Relaxed surfaces of CuAlS2 (I-42d)

Miller indices refer to the conventional cell with roughly a = 5.3 Å, c = 10.5 Å. A slab's termination, or an adsorbate's site, needn't be the most stable one. Unless it was free, the lattice is the bulk crystal's, which may come from another functional.

A (110) slab with NH3 added as an adsorbate (Al4Cu4H3NS8), relaxed in RPBE with the first 8 atoms held:
20
Lattice="6.5476 0 0 -2.0963 6.2029 0 0 0 19.9377" pbc="T T F"
S 2.309 5.385 5.49
S -0.002 2.258 5.868
Cu 2.003 3.335 6.341
Al 6.138 0.11 6.439
Cu 1.525 6.088 7.548
Al -0.987 3.077 7.741
S -0.897 5.38 7.746
S 3.395 2.285 7.822
S 0.117 2.28 9.625
Al 2.284 3.071 9.681
S 2.322 5.378 9.673
Cu -1.876 6.049 9.806
Cu 5.33 3.432 11.068
Al 3.175 0.051 11.398
S 3.314 2.335 11.59
S -0.954 5.501 11.895
H 3.278 5.894 12.755
N 2.286 5.648 12.92
H 2.268 4.623 12.994
H 2.014 6.028 13.831
